Relaxed structures: I-42d AgGaTe2(110) on R-3 Ba2BiSbO6(10-14)

2 cells of AgGaTe2(110) on 2 of Ba2BiSbO6(10-14), with [1-10] along [20-2-1]; the film is strained by +0.5% and −4.4% in the plane and +1.5% along its normal. The learned potential PET-MAD placed the film on the substrate, for up to three pairs of terminations. DFT then relaxed up to 6 Å on each side of the interface, with the rest of the substrate held and the rest of the film rigid, and the same atoms of each slab alone.

The interface (20 Ag, 24 Ba, 12 Bi, 20 Ga, 72 O, 12 Sb and 40 Te atoms), relaxed in r2SCAN+rVV10:
200
Lattice="0 8.5422 0 -12.1319 0 0 0 0 53.76" pbc="T T F"
O -11.396 4.128 6.802
O -5.33 4.128 6.802
O -7.76 8.415 6.825
O -1.694 8.415 6.825
Bi -9.557 4.116 7.669
Bi -3.491 4.116 7.669
Ba -6.375 1.985 7.794
Ba -0.309 1.985 7.794
Ba -6.43 6.211 7.831
Ba -0.364 6.211 7.831
O -9.432 1.833 8.046
O -3.366 1.833 8.046
O -9.281 6.399 8.075
O -3.215 6.399 8.075
Sb -9.206 8.392 8.052
Sb -3.14 8.392 8.052
O -11.082 8.336 8.625
O -5.016 8.336 8.625
O -7.329 3.992 9.345
O -1.263 3.992 9.345
O -10.472 4.204 9.649
O -4.406 4.204 9.649
O -8.178 8.436 9.711
O -2.112 8.436 9.711
Sb -6.074 4.117 10.832
Sb -0.008 4.117 10.832
O -6.267 6.109 10.84
O -0.201 6.109 10.84
O -11.905 2.135 10.912
Ba -9.134 2.089 10.889
O -5.839 2.135 10.912
Ba -3.068 2.089 10.889
Ba -9.102 6.146 10.895
Ba -3.036 6.146 10.895
Bi -6.111 8.407 10.871
Bi -0.045 8.407 10.871
O -7.604 3.924 12.118
O -1.538 3.924 12.118
O -10.349 8.226 12.321
O -4.283 8.226 12.321
O -10.882 4.332 12.404
O -4.816 4.332 12.404
O -7.561 0.093 12.606
O -1.495 0.093 12.606
O -9.387 1.868 13.845
O -3.321 1.868 13.845
Ba -6.066 2.033 13.856
Ba 0 2.033 13.856
Bi -9.099 4.162 13.866
Bi -3.033 4.162 13.866
Ba -6.066 6.291 13.875
Ba 0 6.291 13.875
O -8.811 6.456 13.886
O -2.745 6.456 13.886
Sb -9.099 8.433 13.866
Sb -3.033 8.433 13.866
O -10.637 8.231 15.125
O -4.571 8.231 15.125
O -7.316 3.991 15.328
O -1.25 3.991 15.328
O -7.849 0.098 15.411
O -1.783 0.098 15.411
O -10.594 4.4 15.613
O -4.528 4.4 15.613
Ba -9.099 2.056 16.882
Ba -3.033 2.056 16.882
O -11.844 2.221 16.893
O -5.778 2.221 16.893
Sb -6.066 4.198 16.873
Sb 0 4.198 16.873
O -6.354 6.175 16.852
O -0.288 6.175 16.852
Ba -9.099 6.34 16.863
Ba -3.033 6.34 16.863
Bi -6.066 8.469 16.873
Bi 0 8.469 16.873
O -7.604 3.996 18.132
O -1.538 3.996 18.132
O -10.349 8.299 18.335
O -4.283 8.299 18.335
O -10.882 4.405 18.418
O -4.816 4.405 18.418
O -7.561 0.165 18.62
O -1.495 0.165 18.62
O -3.308 1.947 19.845
Bi -9.086 4.231 19.848
Bi -3.055 4.228 19.83
O -9.359 1.931 19.874
Ba -6.08 2.088 19.902
Ba -0.01 2.078 19.927
Ba -6.07 6.396 19.919
Ba -0.006 6.414 19.904
O -8.907 6.519 19.894
O -2.85 6.539 19.901
Sb -9.103 8.502 19.887
Sb -3.041 8.519 19.88
O -10.709 8.362 21.206
O -4.671 8.404 21.158
O -7.305 4.169 21.294
O -7.858 0.065 21.408
O -1.78 0.129 21.401
O -1.331 4.078 21.524
O -4.507 4.336 21.533
O -10.424 4.376 21.751
O -0.086 6.313 22.54
O -11.752 2.146 22.601
Ba -9.022 2.123 22.731
Ba -3.074 2.144 22.728
O -5.834 2.249 22.664
O -6.057 6.213 22.727
Ba -8.911 6.374 22.74
Ba -3.018 6.39 22.695
Sb -6.006 4.229 22.867
Sb -12.043 4.259 22.908
Bi -12.015 8.51 23
Bi -5.859 8.523 23.065
O -3.958 8.516 23.913
O -7.645 4.155 23.97
O -4.465 4.241 24.239
O -10.062 8.398 24.163
Ga -9.57 0.006 25.901
Te -7.469 1.521 25.898
Ga -3.616 4.38 25.851
Te -1.853 6.256 25.946
Te -1.932 2.278 26.047
Ag -8.362 4.071 26.099
Te -7.63 6.702 26.14
Ag -3.46 8.479 26.058
Te -10.577 4.151 28.033
Te -11.117 8.522 27.977
Ga -0.321 2.232 28.075
Te -4.951 4.331 28.141
Ag -0.386 6.095 28.199
Te -4.762 0.032 28.413
Ag -6.573 2.161 28.36
Ga -6.353 6.497 28.4
Ag -9.649 0.003 30.266
Te -1.673 2.177 30.36
Ga -9.398 4.284 30.418
Ag -3.419 4.289 30.408
Ga -3.197 0.054 30.498
Te -7.912 6.424 30.479
Te -1.711 6.443 30.573
Te -7.939 2.14 30.674
Te -4.752 0.053 32.644
Te -10.818 4.324 32.644
Ga -6.312 2.134 32.736
Ag -0.307 2.13 32.73
Ag -6.373 6.401 32.73
Ga -0.246 6.405 32.736
Te -4.747 4.21 32.827
Te -10.813 8.481 32.827
Te -7.787 2.078 34.91
Te -1.721 6.349 34.91
Ag -3.344 0.001 35.001
Ag -9.41 4.272 35.001
Ga -3.276 4.265 35.004
Ga -9.342 8.536 35.004
Te -1.711 2.187 35.09
Te -7.777 6.458 35.09
Te -10.818 0.053 37.177
Te -4.752 4.324 37.177
Ag -6.373 2.13 37.263
Ga -0.246 2.134 37.27
Ga -6.312 6.405 37.27
Ag -0.307 6.401 37.263
Te -10.813 4.21 37.361
Te -4.747 8.481 37.361
Te -1.721 2.078 39.443
Te -7.787 6.349 39.443
Ag -9.41 0.001 39.534
Ga -9.342 4.265 39.537
Ag -3.344 4.272 39.534
Ga -3.276 8.536 39.537
Te -7.777 2.187 39.623
Te -1.711 6.458 39.623
Te -4.752 0.053 41.711
Te -10.818 4.324 41.711
Ga -6.312 2.134 41.803
Ag -0.307 2.13 41.797
Ag -6.373 6.401 41.797
Ga -0.246 6.405 41.803
Te -4.747 4.21 41.894
Te -10.813 8.481 41.894
Te -7.905 2.162 43.88
Te -1.839 6.434 43.88
Ga -3.198 4.211 44.04
Ga -9.264 8.482 44.04
Te -1.759 2.032 44.136
Te -7.825 6.303 44.136
Ag -9.825 4.231 44.347
Ag -3.759 8.502 44.347
Ag -5.854 1.962 45.615
Ag -11.92 6.233 45.615
Ga -11.833 2.271 45.711
Ga -5.767 6.542 45.711
Te -10.604 0.06 46.27
Te -4.538 4.331 46.27
Te -10.789 4.183 46.94
Te -4.723 8.454 46.94

The strained slab of I-42d AgGaTe2(110) alone (20 Ag, 20 Ga and 40 Te atoms), relaxed in r2SCAN+rVV10:
80
Lattice="0 8.5422 0 -12.1319 0 0 0 0 35.84" pbc="T T F"
Te -7.885 2.051 7.117
Te -1.819 6.321 7.116
Te -1.59 2.202 7.792
Te -7.655 6.474 7.792
Ga -8.884 0.14 8.368
Ga -2.819 4.41 8.368
Ag -8.922 4.12 8.467
Ag -2.856 8.39 8.467
Ag -6.843 2.104 9.659
Ag -0.778 6.376 9.658
Ga -0.231 2.076 10.017
Te -4.858 4.159 9.955
Ga -6.297 6.347 10.017
Te -10.923 8.43 9.954
Te -4.928 0.029 10.172
Te -10.994 4.301 10.172
Te -1.762 2.073 12.175
Te -7.828 6.344 12.175
Ag -9.459 0.005 12.298
Ga -3.372 0.034 12.287
Te -7.853 2.226 12.305
Ga -9.438 4.305 12.286
Ag -3.392 4.277 12.298
Te -1.786 6.497 12.305
Te -4.841 0.051 14.451
Ga -6.401 2.131 14.543
Ag -0.396 2.127 14.537
Te -10.907 4.322 14.451
Ag -6.462 6.398 14.537
Ga -0.335 6.403 14.543
Te -4.836 4.208 14.634
Te -10.902 8.479 14.634
Te -7.876 2.076 16.717
Te -1.81 6.347 16.717
Ag -9.499 4.27 16.808
Ga -3.365 4.263 16.811
Ga -9.431 8.534 16.811
Ag -3.433 8.541 16.808
Te -1.8 2.184 16.896
Te -7.866 6.456 16.896
Te -10.907 0.051 18.984
Te -4.841 4.322 18.984
Ag -6.462 2.127 19.07
Ga -0.335 2.131 19.076
Ga -6.401 6.403 19.076
Ag -0.396 6.398 19.07
Te -10.902 4.208 19.167
Te -4.836 8.479 19.167
Te -1.81 2.076 21.25
Te -7.876 6.347 21.25
Ga -9.431 4.263 21.344
Ag -3.433 4.27 21.341
Ag -9.499 8.541 21.341
Ga -3.365 8.534 21.344
Te -7.866 2.184 21.43
Te -1.8 6.456 21.43
Te -4.841 0.051 23.517
Te -10.907 4.322 23.517
Ga -6.401 2.131 23.61
Ag -0.396 2.127 23.603
Ag -6.462 6.398 23.603
Ga -0.335 6.403 23.61
Te -4.836 4.208 23.7
Te -10.902 8.479 23.7
Te -7.994 2.16 25.687
Te -1.928 6.431 25.687
Ga -3.287 4.209 25.846
Ga -9.353 8.48 25.846
Te -1.848 2.03 25.942
Te -7.914 6.301 25.942
Ag -9.914 4.229 26.153
Ag -3.848 8.5 26.153
Ag -5.943 1.96 27.421
Ag -12.009 6.231 27.421
Ga -11.922 2.269 27.518
Ga -5.856 6.54 27.518
Te -10.693 0.058 28.077
Te -4.627 4.329 28.077
Te -10.877 4.181 28.746
Te -4.811 8.452 28.746

The interface (20 Ag, 24 Ba, 12 Bi, 20 Ga, 72 O, 12 Sb and 40 Te atoms), relaxed in r2SCAN+rVV10:
200
Lattice="0 8.5422 0 -12.1319 0 0 0 0 53.76" pbc="T T F"
O -6.736 4.119 6.761
O -0.67 4.119 6.761
O -10.437 8.339 6.805
O -4.371 8.339 6.805
Bi -8.584 4.129 7.603
Bi -2.518 4.129 7.603
Ba -11.736 2.036 7.844
Ba -5.67 2.036 7.844
Ba -11.808 6.267 7.846
Ba -5.742 6.267 7.846
O -8.939 1.845 8.035
O -2.873 1.845 8.035
O -8.7 6.407 8.027
O -2.634 6.407 8.027
Sb -8.976 8.389 8.019
Sb -2.91 8.389 8.019
O -7.116 8.485 8.636
O -1.05 8.485 8.636
O -7.619 4.008 9.521
O -1.553 4.008 9.521
O -10.742 4.275 9.529
O -4.676 4.275 9.529
O -10.033 8.314 9.656
O -3.967 8.314 9.656
Ba -9.091 2.074 10.875
Ba -3.025 2.074 10.875
O -11.905 2.156 10.894
O -5.839 2.156 10.894
Sb -6.085 4.146 10.872
Sb -0.019 4.146 10.872
Ba -9.085 6.1 10.876
O -6.31 6.135 10.914
Ba -3.019 6.1 10.876
O -0.244 6.135 10.914
Bi -12.043 8.407 10.904
Bi -5.977 8.407 10.904
O -7.604 3.924 12.157
O -1.538 3.924 12.157
O -10.882 4.332 12.442
O -4.816 4.332 12.442
O -10.349 8.226 12.359
O -4.283 8.226 12.359
O -7.561 0.093 12.645
O -1.495 0.093 12.645
O -9.387 1.868 13.884
O -3.321 1.868 13.884
Ba -6.066 2.033 13.895
Ba 0 2.033 13.895
Bi -9.099 4.162 13.904
Bi -3.033 4.162 13.904
Ba -6.066 6.291 13.913
Ba 0 6.291 13.913
O -8.811 6.456 13.925
O -2.745 6.456 13.925
Sb -9.099 8.433 13.904
Sb -3.033 8.433 13.904
O -10.637 8.231 15.164
O -4.571 8.231 15.164
O -7.849 0.098 15.449
O -1.783 0.098 15.449
O -7.316 3.991 15.366
O -1.25 3.991 15.366
O -10.594 4.4 15.652
O -4.528 4.4 15.652
Ba -9.099 2.056 16.921
Ba -3.033 2.056 16.921
O -11.844 2.221 16.932
O -5.778 2.221 16.932
Sb -6.066 4.198 16.911
Sb 0 4.198 16.911
O -6.354 6.175 16.891
O -0.288 6.175 16.891
Ba -9.099 6.34 16.902
Ba -3.033 6.34 16.902
Bi -6.066 8.469 16.911
Bi 0 8.469 16.911
O -7.604 3.996 18.171
O -1.538 3.996 18.171
O -10.349 8.299 18.373
O -4.283 8.299 18.373
O -10.882 4.405 18.456
O -4.816 4.405 18.456
O -7.561 0.165 18.659
O -1.495 0.165 18.659
O -3.263 1.937 19.903
Bi -9.117 4.23 19.875
Bi -3.076 4.218 19.884
O -8.809 6.498 19.874
Sb -9.064 8.476 19.911
Sb -3.005 8.5 19.923
O -9.295 1.909 19.952
Ba -6.089 2.099 19.967
Ba -0.02 2.083 19.99
Ba -12.127 6.428 19.97
Ba -6.041 6.427 19.992
O -2.766 6.528 19.956
O -10.478 8.292 21.279
O -4.406 8.376 21.295
O -7.57 0.032 21.351
O -1.569 0.184 21.416
O -7.539 4.151 21.501
O -4.734 4.308 21.458
O -1.626 4.011 21.687
O -10.73 4.429 21.668
O -11.956 2.149 22.646
O -0.479 6.33 22.574
O -6.094 2.239 22.744
Ba -9.01 6.371 22.734
Ba -9.149 2.092 22.754
Ba -3.223 2.074 22.762
O -6.263 6.197 22.8
Ba -3.159 6.335 22.776
Sb -6.132 4.221 22.936
Sb -0.1 4.211 22.963
Bi -0.158 8.453 23.072
Bi -6.306 8.537 23.174
O -8.178 0.027 24.035
O -4.524 4.226 24.105
O -7.736 4.146 24.244
O -2.082 8.525 24.251
Ga -8.637 4.358 25.833
Te -10.432 6.221 25.858
Ga -2.537 0.085 25.996
Te -4.687 1.528 26.015
Te -10.301 2.259 26.098
Ag -3.846 4.134 26.171
Te -4.558 6.83 26.176
Ag -8.86 8.431 26.156
Te -1.034 0.007 28.078
Ga -11.899 2.301 28.122
Te -1.669 4.215 28.08
Te -7.281 4.403 28.121
Ag -11.771 6.098 28.2
Ag -5.698 2.231 28.417
Ga -5.873 6.559 28.436
Te -7.46 0.083 28.455
Ag -2.582 0.058 30.309
Te -10.536 2.254 30.405
Ag -8.772 4.354 30.419
Ga -9.024 0.114 30.533
Ga -2.837 4.337 30.469
Te -4.316 6.475 30.515
Te -10.503 6.495 30.606
Te -4.289 2.194 30.709
Te -7.469 0.105 32.681
Te -1.403 4.376 32.681
Ag -11.914 2.181 32.767
Ga -5.909 2.185 32.774
Ga -11.975 6.456 32.774
Ag -5.848 6.452 32.767
Te -7.474 4.262 32.864
Te -1.408 8.533 32.864
Te -4.434 2.129 34.947
Te -10.5 6.4 34.947
Ga -2.879 0.046 35.041
Ag -8.877 0.053 35.038
Ga -8.945 4.317 35.041
Ag -2.811 4.324 35.038
Te -10.509 2.238 35.127
Te -4.444 6.509 35.127
Te -1.403 0.105 37.215
Te -7.469 4.376 37.215
Ga -11.975 2.185 37.307
Ag -5.848 2.181 37.3
Ag -11.914 6.452 37.3
Ga -5.909 6.456 37.307
Te -1.408 4.262 37.398
Te -7.474 8.533 37.398
Te -10.5 2.129 39.48
Te -4.434 6.4 39.48
Ga -8.945 0.046 39.574
Ag -2.811 0.053 39.571
Ag -8.877 4.324 39.571
Ga -2.879 4.317 39.574
Te -4.444 2.238 39.66
Te -10.509 6.509 39.66
Te -7.469 0.105 41.748
Te -1.403 4.376 41.748
Ag -11.914 2.181 41.834
Ga -5.909 2.185 41.84
Ga -11.975 6.456 41.84
Ag -5.848 6.452 41.834
Te -7.474 4.262 41.931
Te -1.408 8.533 41.931
Te -4.316 2.214 43.917
Te -10.382 6.485 43.917
Ga -9.023 4.262 44.077
Ga -2.957 8.534 44.077
Te -10.462 2.083 44.173
Te -4.396 6.354 44.173
Ag -8.462 0.011 44.384
Ag -2.396 4.282 44.384
Ag -6.367 2.013 45.652
Ga -0.388 2.322 45.748
Ag -0.301 6.284 45.652
Ga -6.454 6.593 45.748
Te -1.617 0.111 46.307
Te -7.683 4.383 46.307
Te -1.432 4.234 46.977
Te -7.498 8.505 46.977
